Relaxed structures from a DFT study of the bcc Mo(110) / C54 TiSi2(001) junction

They can include metastable forms and reference structures, such as a clean host or a free molecule. Learned potentials proposed many of the starting structures, and made any amorphous part.

The stack (55 Mo, 40 Si and 20 Ti atoms), relaxed in r2SCAN under constraints:
115
Lattice="8.2254 0 0 0.3278 9.4739 0 0 0 33" pbc="T T F"
Mo 1.51 0.431 6.5
Mo 4.531 1.292 6.5
Mo 7.552 2.153 6.5
Mo 2.348 3.014 6.5
Mo 5.368 3.876 6.5
Mo 0.164 4.737 6.5
Mo 3.185 5.598 6.5
Mo 6.206 6.459 6.5
Mo 1.001 7.321 6.5
Mo 4.022 8.182 6.5
Mo 7.043 9.043 6.5
Mo 0 0 8.717
Mo 3.021 0.861 8.717
Mo 6.042 1.723 8.717
Mo 0.837 2.584 8.717
Mo 3.858 3.445 8.717
Mo 6.879 4.306 8.717
Mo 1.674 5.168 8.717
Mo 4.695 6.029 8.717
Mo 7.716 6.89 8.717
Mo 2.511 7.751 8.717
Mo 5.532 8.613 8.717
Mo 1.512 0.423 10.941
Mo 4.53 1.299 10.941
Mo 7.549 2.151 10.937
Mo 2.349 3.008 10.941
Mo 5.366 3.88 10.935
Mo 0.164 4.731 10.934
Mo 3.185 5.598 10.937
Mo 6.205 6.465 10.934
Mo 1.004 7.316 10.935
Mo 4.02 8.188 10.941
Mo 7.046 9.045 10.937
Mo 6.039 1.735 13.147
Mo 6.871 4.316 13.136
Mo 1.677 5.162 13.138
Mo 4.692 6.034 13.139
Mo 7.723 6.88 13.136
Mo 0.331 9.461 13.148
Mo 3.021 0.861 13.172
Mo 0.837 2.563 13.15
Mo 3.846 3.443 13.153
Mo 2.523 7.753 13.154
Mo 5.532 8.633 13.151
Mo 7.503 2.166 15.32
Mo 2.216 2.921 15.341
Mo 0.178 4.723 15.323
Mo 3.184 5.598 15.347
Mo 6.191 6.472 15.323
Mo 4.153 8.276 15.343
Mo 7.092 9.029 15.321
Mo 1.468 0.329 15.415
Mo 4.576 1.395 15.415
Mo 5.294 3.968 15.396
Mo 1.076 7.228 15.396
Si 1.695 5.568 17.442
Si 4.672 5.619 17.444
Si 0.369 3.209 17.474
Si 6.001 7.981 17.476
Si 5.95 3.132 17.606
Ti 3.25 3.27 17.635
Ti 3.117 7.918 17.635
Si 0.416 8.055 17.609
Si 4.316 0.666 17.731
Ti 7.133 0.858 17.666
Si 1.72 1.046 17.736
Ti 7.296 5.594 17.662
Si 1.729 3.273 19.74
Ti 3.183 5.594 19.651
Si 4.639 7.914 19.74
Si 0.31 0.833 19.796
Ti 3.02 0.857 19.844
Si 5.729 0.881 19.795
Si 4.53 3.197 19.776
Ti 7.245 3.217 19.762
Si 0.465 5.566 19.768
Si 5.902 5.621 19.768
Si 1.837 7.99 19.776
Ti 7.348 7.97 19.763
Si 6.508 2.009 21.903
Ti 1.014 2.057 21.898
Si 3.74 2.104 21.917
Si 2.49 4.387 21.873
Ti 5.206 4.411 21.903
Si 7.925 4.456 21.898
Si 6.668 6.731 21.898
Ti 1.161 6.776 21.904
Si 3.877 6.8 21.872
Si 2.627 9.084 21.917
Ti 5.353 9.13 21.897
Si 8.085 9.178 21.904
Si 2.388 2.011 24.047
Si 7.846 2.07 24.047
Si 3.815 4.439 24.047
Si 6.583 4.38 24.047
Si 2.552 6.748 24.047
Si 8.01 6.807 24.047
Si 6.747 9.117 24.047
Si 3.979 9.176 24.047
Ti 5.117 2.041 24.054
Ti 1.086 4.409 24.054
Ti 5.281 6.778 24.054
Ti 1.25 9.146 24.054
Si 4.404 0.827 26.176
Si 1.636 0.886 26.176
Ti 7.132 0.856 26.17
Si 0.373 3.195 26.176
Ti 3.102 3.225 26.17
Si 5.83 3.255 26.176
Si 1.8 5.623 26.176
Si 4.568 5.564 26.176
Ti 7.296 5.593 26.17
Si 0.537 7.932 26.176
Ti 3.266 7.962 26.17
Si 5.994 7.991 26.176

The stack (55 Mo, 40 Si and 20 Ti atoms), relaxed in r2SCAN under constraints:
115
Lattice="8.2254 0 0 0.3278 9.4739 0 0 0 33" pbc="T T F"
Mo 1.51 0.431 6.5
Mo 4.531 1.292 6.5
Mo 7.552 2.153 6.5
Mo 2.348 3.014 6.5
Mo 5.368 3.876 6.5
Mo 0.164 4.737 6.5
Mo 3.185 5.598 6.5
Mo 6.206 6.459 6.5
Mo 1.001 7.321 6.5
Mo 4.022 8.182 6.5
Mo 7.043 9.043 6.5
Mo 0 0 8.717
Mo 3.021 0.861 8.717
Mo 6.042 1.723 8.717
Mo 0.837 2.584 8.717
Mo 3.858 3.445 8.717
Mo 6.879 4.306 8.717
Mo 1.674 5.168 8.717
Mo 4.695 6.029 8.717
Mo 7.716 6.89 8.717
Mo 2.511 7.751 8.717
Mo 5.532 8.613 8.717
Mo 1.509 0.438 10.941
Mo 4.528 1.29 10.936
Mo 7.553 2.146 10.941
Mo 2.345 3.019 10.935
Mo 5.369 3.87 10.934
Mo 0.164 4.737 10.937
Mo 3.184 5.604 10.934
Mo 6.208 6.455 10.935
Mo 1 7.327 10.941
Mo 4.025 8.184 10.937
Mo 7.044 9.035 10.94
Mo 3.018 0.874 13.148
Mo 3.851 3.454 13.137
Mo 6.882 4.3 13.139
Mo 1.672 5.172 13.139
Mo 4.703 6.018 13.136
Mo 5.535 8.599 13.148
Mo 0 -0.001 13.173
Mo 6.041 1.701 13.151
Mo 0.825 2.581 13.154
Mo 7.728 6.891 13.154
Mo 2.512 7.771 13.151
Mo 4.481 1.306 15.322
Mo 7.42 2.059 15.344
Mo 5.383 3.863 15.325
Mo 0.163 4.738 15.347
Mo 3.17 5.611 15.324
Mo 1.132 7.413 15.342
Mo 4.07 8.169 15.321
Mo 1.554 0.533 15.416
Mo 2.272 3.108 15.396
Mo 6.28 6.368 15.396
Mo 6.998 8.94 15.415
Si 6.901 4.715 17.444
Si 1.651 4.768 17.442
Si 5.572 2.352 17.476
Si 2.978 7.125 17.475
Si 2.93 2.273 17.608
Ti 0.231 2.418 17.635
Ti 8.322 7.066 17.635
Si 5.619 7.194 17.609
Ti 4.114 0 17.667
Si 6.931 0.196 17.731
Ti 4.276 4.738 17.663
Si 1.629 9.288 17.737
Si 6.935 2.419 19.742
Ti 0.164 4.739 19.652
Si 1.619 7.059 19.741
Ti 0 0.001 19.844
Si 2.711 0.027 19.797
Si 1.511 2.343 19.776
Ti 4.225 2.362 19.763
Si 5.671 4.712 19.769
Si 2.882 4.767 19.769
Ti 4.328 7.116 19.763
Si 7.043 7.135 19.777
Si 5.846 9.452 19.795
Si 0.721 1.248 21.917
Si 3.49 1.154 21.904
Ti 6.221 1.202 21.898
Si 7.697 3.532 21.873
Ti 2.187 3.556 21.904
Si 4.906 3.601 21.898
Si 0.858 5.945 21.873
Si 3.649 5.876 21.898
Ti 6.367 5.921 21.904
Si 7.834 8.228 21.917
Ti 2.334 8.275 21.898
Si 5.066 8.324 21.903
Si 4.827 1.216 24.047
Si 7.595 1.157 24.047
Si 3.564 3.525 24.047
Si 0.796 3.585 24.047
Si 7.759 5.894 24.047
Si 4.991 5.953 24.047
Si 0.96 8.322 24.047
Si 3.728 8.262 24.047
Ti 2.098 1.187 24.053
Ti 6.293 3.555 24.053
Ti 2.262 5.924 24.053
Ti 6.457 8.292 24.053
Ti 4.114 0.002 26.17
Si 6.843 0.032 26.176
Si 5.58 2.341 26.176
Ti 0.083 2.371 26.17
Si 2.812 2.4 26.176
Si 1.549 4.71 26.176
Ti 4.278 4.739 26.17
Si 7.006 4.769 26.176
Ti 0.247 7.108 26.17
Si 2.976 7.137 26.176
Si 5.744 7.078 26.176
Si 1.713 9.447 26.176

The stack (55 Mo, 40 Si and 20 Ti atoms), relaxed in r2SCAN under constraints:
115
Lattice="8.2254 0 0 0.3278 9.4739 0 0 0 33" pbc="T T F"
Mo 1.51 0.431 6.5
Mo 4.531 1.292 6.5
Mo 7.552 2.153 6.5
Mo 2.348 3.014 6.5
Mo 5.368 3.876 6.5
Mo 0.164 4.737 6.5
Mo 3.185 5.598 6.5
Mo 6.206 6.459 6.5
Mo 1.001 7.321 6.5
Mo 4.022 8.182 6.5
Mo 7.043 9.043 6.5
Mo 0 0 8.717
Mo 3.021 0.861 8.717
Mo 6.042 1.723 8.717
Mo 0.837 2.584 8.717
Mo 3.858 3.445 8.717
Mo 6.879 4.306 8.717
Mo 1.674 5.168 8.717
Mo 4.695 6.029 8.717
Mo 7.716 6.89 8.717
Mo 2.511 7.751 8.717
Mo 5.532 8.613 8.717
Mo 1.509 0.437 10.941
Mo 4.534 1.294 10.936
Mo 7.552 2.146 10.941
Mo 2.346 3.022 10.94
Mo 5.365 3.874 10.937
Mo 0.164 4.731 10.941
Mo 3.182 5.603 10.934
Mo 6.206 6.453 10.934
Mo 1 7.32 10.937
Mo 4.021 8.188 10.934
Mo 7.045 9.039 10.935
Mo 6.043 1.708 13.148
Mo 3.854 3.458 13.147
Mo 4.686 6.038 13.137
Mo 7.717 6.884 13.139
Mo 2.508 7.757 13.14
Mo 5.539 8.602 13.137
Mo 0.011 0.002 13.154
Mo 3.02 0.881 13.152
Mo 0.836 2.584 13.172
Mo 6.877 4.284 13.151
Mo 1.661 5.166 13.154
Mo 1.641 0.525 15.345
Mo 4.58 1.277 15.322
Mo 5.319 3.887 15.321
Mo 8.256 4.643 15.343
Mo 6.218 6.445 15.324
Mo 0.999 7.319 15.348
Mo 4.006 8.194 15.325
Mo 7.507 2.048 15.417
Mo 2.39 3.117 15.414
Mo 3.108 5.689 15.396
Mo 7.116 8.948 15.396
Si 2.487 7.341 17.444
Si 7.737 7.289 17.442
Si 3.488 0.23 17.477
Si 6.409 4.932 17.475
Ti 0.604 0.164 17.636
Si 6.13 0.308 17.607
Si 3.77 4.86 17.609
Ti 1.067 4.992 17.636
Si 2.128 2.386 17.731
Ti 4.948 2.582 17.667
Si 7.759 2.768 17.738
Ti 5.113 7.32 17.663
Si 2.126 0.163 19.741
Si 7.77 4.998 19.741
Ti 0.999 7.317 19.651
Ti 4.835 0.22 19.762
Si 7.55 0.239 19.776
Ti 0.834 2.581 19.844
Si 3.542 2.604 19.795
Si 6.35 2.556 19.797
Si 2.346 4.921 19.776
Ti 5.06 4.94 19.763
Si 3.718 7.344 19.769
Si 6.506 7.29 19.769
Si 0.114 1.334 21.916
Ti 2.84 1.38 21.897
Si 5.571 1.428 21.904
Si 4.322 3.733 21.903
Si 1.554 3.828 21.917
Ti 7.055 3.781 21.897
Si 0.305 6.111 21.872
Ti 3.021 6.135 21.903
Si 5.739 6.18 21.898
Si 1.691 8.524 21.872
Si 4.483 8.454 21.898
Ti 7.201 8.5 21.904
Si 1.465 1.427 24.046
Si 4.233 1.367 24.046
Si 0.202 3.736 24.046
Si 5.66 3.795 24.046
Si 4.397 6.104 24.046
Si 1.629 6.164 24.046
Si 0.366 8.473 24.046
Si 5.824 8.532 24.046
Ti 6.962 1.397 24.053
Ti 2.931 3.766 24.053
Ti 7.126 6.134 24.053
Ti 3.095 8.502 24.053
Ti 0.752 0.213 26.169
Si 3.481 0.242 26.175
Si 6.249 0.183 26.175
Si 2.218 2.552 26.175
Ti 4.947 2.581 26.169
Si 7.675 2.611 26.175
Ti 0.916 4.95 26.169
Si 6.413 4.92 26.175
Si 3.645 4.979 26.175
Si 2.382 7.289 26.175
Ti 5.111 7.318 26.169
Si 7.839 7.348 26.175

The stack (55 Mo, 40 Si and 20 Ti atoms), relaxed in r2SCAN under constraints:
115
Lattice="8.2254 0 0 0.3278 9.4739 0 0 0 33" pbc="T T F"
Mo 1.51 0.431 6.5
Mo 4.531 1.292 6.5
Mo 7.552 2.153 6.5
Mo 2.348 3.014 6.5
Mo 5.368 3.876 6.5
Mo 0.164 4.737 6.5
Mo 3.185 5.598 6.5
Mo 6.206 6.459 6.5
Mo 1.001 7.321 6.5
Mo 4.022 8.182 6.5
Mo 7.043 9.043 6.5
Mo 0 0 8.717
Mo 3.021 0.861 8.717
Mo 6.042 1.723 8.717
Mo 0.837 2.584 8.717
Mo 3.858 3.445 8.717
Mo 6.879 4.306 8.717
Mo 1.674 5.168 8.717
Mo 4.695 6.029 8.717
Mo 7.716 6.89 8.717
Mo 2.511 7.751 8.717
Mo 5.532 8.613 8.717
Mo 1.513 0.424 10.935
Mo 4.531 1.297 10.941
Mo 7.555 2.154 10.936
Mo 2.349 3.006 10.941
Mo 5.368 3.882 10.941
Mo 8.387 4.734 10.937
Mo 3.187 5.59 10.942
Mo 6.203 6.462 10.934
Mo 1.002 7.313 10.935
Mo 4.022 8.18 10.937
Mo 7.043 9.047 10.934
Mo 0.84 2.57 13.147
Mo 6.876 4.318 13.149
Mo 7.709 6.899 13.138
Mo 2.516 7.743 13.14
Mo 5.532 8.615 13.138
Mo 0.337 9.463 13.135
Mo 3.034 0.862 13.153
Mo 6.043 1.741 13.151
Mo 3.858 3.445 13.173
Mo 1.674 5.145 13.153
Mo 4.684 6.026 13.155
Mo 4.665 1.379 15.339
Mo 7.603 2.14 15.319
Mo 8.341 4.752 15.323
Mo 3.056 5.498 15.348
Mo 1.019 7.307 15.325
Mo 4.023 8.18 15.348
Mo 7.031 9.055 15.321
Mo 1.587 0.335 15.395
Mo 2.3 2.906 15.416
Mo 5.409 3.972 15.417
Mo 6.132 6.549 15.398
Si 2.539 8.176 17.447
Si 5.514 8.229 17.438
Si 6.506 1.109 17.472
Si 1.204 5.81 17.479
Ti 3.631 1.054 17.636
Si 0.929 1.189 17.601
Si 6.797 5.743 17.616
Ti 4.095 5.879 17.636
Si 5.169 3.28 17.747
Ti 7.971 3.461 17.666
Si 2.574 3.66 17.723
Ti 8.141 8.203 17.662
Si 5.152 1.048 19.742
Si 2.571 5.883 19.74
Ti 4.027 8.203 19.651
Si 2.351 1.125 19.776
Ti 7.862 1.104 19.76
Si 1.156 3.441 19.792
Ti 3.86 3.465 19.844
Si 6.574 3.488 19.8
Si 5.372 5.806 19.777
Ti 8.088 5.825 19.766
Si 1.308 8.175 19.768
Si 6.744 8.229 19.768
Si 3.142 2.217 21.917
Si 0.374 2.313 21.902
Ti 5.867 2.264 21.898
Si 7.35 4.617 21.905
Ti 1.857 4.664 21.897
Si 4.582 4.711 21.917
Si 3.332 6.995 21.872
Ti 6.049 7.019 21.904
Si 0.541 7.065 21.899
Si 7.51 9.339 21.897
Ti 2.003 9.384 21.903
Si 4.719 9.408 21.874
Si 4.492 2.31 24.046
Si 7.26 2.251 24.046
Si 3.229 4.619 24.046
Si 0.461 4.678 24.046
Si 4.656 7.047 24.046
Si 7.424 6.987 24.046
Si 0.625 9.415 24.046
Si 3.393 9.356 24.046
Ti 1.763 2.28 24.053
Ti 5.958 4.649 24.053
Ti 1.927 7.017 24.053
Ti 6.122 9.386 24.053
Si 1.05 1.066 26.176
Ti 3.779 1.096 26.169
Si 6.507 1.126 26.176
Si 5.245 3.435 26.176
Si 2.477 3.494 26.176
Ti 7.973 3.464 26.169
Si 1.214 5.803 26.176
Ti 3.943 5.833 26.169
Si 6.671 5.862 26.176
Si 2.641 8.231 26.176
Si 5.409 8.172 26.176
Ti 8.137 8.201 26.169

The stack (54 Mo, 40 Si and 20 Ti atoms), relaxed in r2SCAN under constraints:
114
Lattice="8.2254 0 0 0.3278 9.4739 0 0 0 33" pbc="T T F"
Mo 1.51 0.431 6.5
Mo 4.531 1.292 6.5
Mo 7.552 2.153 6.5
Mo 2.348 3.014 6.5
Mo 5.368 3.876 6.5
Mo 0.164 4.737 6.5
Mo 3.185 5.598 6.5
Mo 6.206 6.459 6.5
Mo 1.001 7.321 6.5
Mo 4.022 8.182 6.5
Mo 7.043 9.043 6.5
Mo 0 0 8.717
Mo 3.021 0.861 8.717
Mo 6.042 1.723 8.717
Mo 0.837 2.584 8.717
Mo 3.858 3.445 8.717
Mo 6.879 4.306 8.717
Mo 1.674 5.168 8.717
Mo 4.695 6.029 8.717
Mo 7.716 6.89 8.717
Mo 2.511 7.751 8.717
Mo 5.532 8.613 8.717
Mo 1.512 0.439 10.928
Mo 4.537 1.292 10.941
Mo 7.565 2.151 10.924
Mo 2.358 3.02 10.928
Mo 8.387 4.737 10.94
Mo 6.196 6.45 10.927
Mo 0.993 7.323 10.93
Mo 4.017 8.183 10.942
Mo 7.042 9.03 10.934
Mo 5.38 3.872 10.953
Mo 3.173 5.603 10.953
Mo 0.009 0.003 13.116
Mo 3.033 0.892 13.143
Mo 6.08 1.706 13.123
Mo 0.866 2.609 13.145
Mo 2.472 7.776 13.125
Mo 5.535 8.582 13.135
Mo 3.864 3.469 13.16
Mo 6.907 4.304 13.172
Mo 1.646 5.171 13.165
Mo 4.675 6.004 13.164
Mo 7.685 6.85 13.162
Mo 4.653 1.277 15.286
Mo 7.704 2.122 15.272
Mo 5.494 3.759 15.34
Mo 3.007 5.722 15.345
Mo 0.87 7.353 15.273
Mo 3.985 8.22 15.304
Mo 7.034 8.994 15.348
Mo 1.54 0.459 15.372
Mo 2.412 3.133 15.409
Mo 6.049 6.34 15.442
Ti 8.236 4.648 17.191
Si 1.191 2.219 17.391
Si 6.561 2.366 17.428
Si 7.215 7.144 17.422
Si 5.537 9.336 17.43
Si 2.961 9.261 17.544
Ti 3.945 2.274 17.615
Si 2.79 4.58 17.555
Si 5.525 4.732 17.599
Si 1.595 6.855 17.572
Ti 8.449 9.423 17.574
Ti 4.246 6.935 17.65
Ti 8.143 2.246 19.622
Si 1.353 4.597 19.575
Si 6.924 4.654 19.586
Si 5.411 2.229 19.677
Si 2.597 2.297 19.725
Ti 4.122 4.637 19.715
Si 2.827 7.024 19.721
Si 5.662 6.964 19.727
Ti 8.325 7.001 19.697
Si 1.573 9.325 19.71
Ti 4.302 9.362 19.697
Si 7.005 9.406 19.686
Si 7.449 1.045 21.8
Ti 1.942 1.069 21.835
Si 4.669 1.121 21.83
Si 3.408 3.396 21.816
Si 0.632 3.476 21.79
Ti 6.144 3.459 21.782
Ti 2.097 5.79 21.798
Si 7.605 5.767 21.815
Si 4.844 5.867 21.816
Si 3.581 8.149 21.837
Si 0.803 8.217 21.824
Ti 6.311 8.195 21.83
Si 3.328 1.047 23.963
Si 0.561 1.106 23.963
Ti 6.057 1.076 23.97
Ti 2.026 3.445 23.97
Si 7.523 3.415 23.963
Si 4.755 3.475 23.963
Si 0.724 5.843 23.963
Si 3.492 5.784 23.963
Ti 6.221 5.813 23.97
Ti 2.19 8.182 23.97
Si 4.919 8.211 23.963
Si 7.687 8.152 23.963
Si 1.313 2.231 26.093
Ti 4.042 2.261 26.086
Si 6.771 2.29 26.093
Si 5.508 4.6 26.093
Ti 8.236 4.629 26.086
Si 2.74 4.659 26.093
Si 1.477 6.968 26.093
Ti 4.206 6.998 26.086
Si 6.934 7.027 26.093
Si 5.672 9.337 26.093
Si 2.904 9.396 26.093
Ti 8.4 9.366 26.086

One of the parted halves (55 Mo atoms), relaxed in r2SCAN with the first 22 atoms held:
55
Lattice="8.2254 0 0 0.3278 9.4739 0 0 0 33" pbc="T T F"
Mo 1.51 0.431 6.5
Mo 4.531 1.292 6.5
Mo 7.552 2.153 6.5
Mo 2.348 3.014 6.5
Mo 5.368 3.876 6.5
Mo 0.164 4.737 6.5
Mo 3.185 5.598 6.5
Mo 6.206 6.459 6.5
Mo 1.001 7.321 6.5
Mo 4.022 8.182 6.5
Mo 7.043 9.043 6.5
Mo 0 0 8.717
Mo 3.021 0.861 8.717
Mo 6.042 1.723 8.717
Mo 0.837 2.584 8.717
Mo 3.858 3.445 8.717
Mo 6.879 4.306 8.717
Mo 1.674 5.168 8.717
Mo 4.695 6.029 8.717
Mo 7.716 6.89 8.717
Mo 2.511 7.751 8.717
Mo 5.532 8.613 8.717
Mo 1.51 0.431 10.934
Mo 4.531 1.292 10.934
Mo 7.552 2.153 10.934
Mo 2.347 3.014 10.934
Mo 5.368 3.876 10.934
Mo 0.164 4.737 10.934
Mo 3.184 5.598 10.934
Mo 6.205 6.459 10.934
Mo 1.001 7.32 10.934
Mo 4.022 8.182 10.934
Mo 7.042 9.043 10.934
Mo 0 0 13.166
Mo 3.021 0.862 13.166
Mo 6.042 1.722 13.167
Mo 0.837 2.584 13.167
Mo 3.858 3.445 13.166
Mo 6.879 4.307 13.167
Mo 1.674 5.167 13.167
Mo 4.695 6.029 13.166
Mo 7.716 6.89 13.166
Mo 2.511 7.751 13.166
Mo 5.532 8.612 13.167
Mo 1.51 0.431 15.266
Mo 4.531 1.292 15.266
Mo 7.552 2.153 15.266
Mo 2.347 3.014 15.266
Mo 5.368 3.875 15.266
Mo 0.163 4.737 15.266
Mo 3.185 5.597 15.266
Mo 6.205 6.46 15.267
Mo 1.002 7.321 15.266
Mo 4.021 8.182 15.266
Mo 7.043 9.043 15.267

One of the parted halves (40 Si and 20 Ti atoms), relaxed in r2SCAN with the first 24 atoms held:
60
Lattice="8.2254 0 0 0.3278 9.4739 0 0 0 33" pbc="T T F"
Si 2.388 2.011 24.047
Si 7.846 2.07 24.047
Si 3.815 4.439 24.047
Si 6.583 4.38 24.047
Si 2.552 6.748 24.047
Si 8.01 6.807 24.047
Si 6.747 9.117 24.047
Si 3.979 9.176 24.047
Ti 5.117 2.041 24.054
Ti 1.086 4.409 24.054
Ti 5.281 6.778 24.054
Ti 1.25 9.146 24.054
Si 4.404 0.827 26.176
Si 1.636 0.886 26.176
Ti 7.132 0.856 26.17
Si 0.373 3.195 26.176
Ti 3.102 3.225 26.17
Si 5.83 3.255 26.176
Si 1.8 5.623 26.176
Si 4.568 5.564 26.176
Ti 7.296 5.593 26.17
Si 0.537 7.932 26.176
Ti 3.266 7.962 26.17
Si 5.994 7.991 26.176
Si 4.489 0.827 17.65
Si 1.552 0.887 17.649
Ti 7.131 0.855 17.635
Si 0.414 3.193 17.639
Ti 3.096 3.216 17.635
Si 5.786 3.264 17.633
Si 1.774 5.636 17.629
Si 4.594 5.555 17.627
Ti 7.297 5.595 17.627
Si 0.584 7.925 17.634
Ti 3.27 7.973 17.635
Si 5.949 7.989 17.641
Si 0.287 0.823 19.783
Ti 3.02 0.857 19.755
Si 5.752 0.89 19.783
Si 4.489 3.194 19.772
Ti 7.213 3.228 19.768
Si 1.714 3.258 19.775
Si 0.459 5.561 19.77
Ti 3.184 5.593 19.771
Si 5.909 5.625 19.77
Si 4.652 7.93 19.777
Si 1.88 7.994 19.773
Ti 7.381 7.959 19.768
Ti 1.004 2.041 21.903
Si 6.508 2.007 21.911
Si 3.725 2.076 21.905
Si 2.477 4.371 21.91
Ti 5.198 4.409 21.902
Si 7.922 4.449 21.908
Si 6.67 6.739 21.907
Ti 1.169 6.778 21.901
Si 3.891 6.816 21.909
Si 2.643 9.111 21.905
Ti 5.364 9.145 21.904
Si 8.084 9.18 21.911
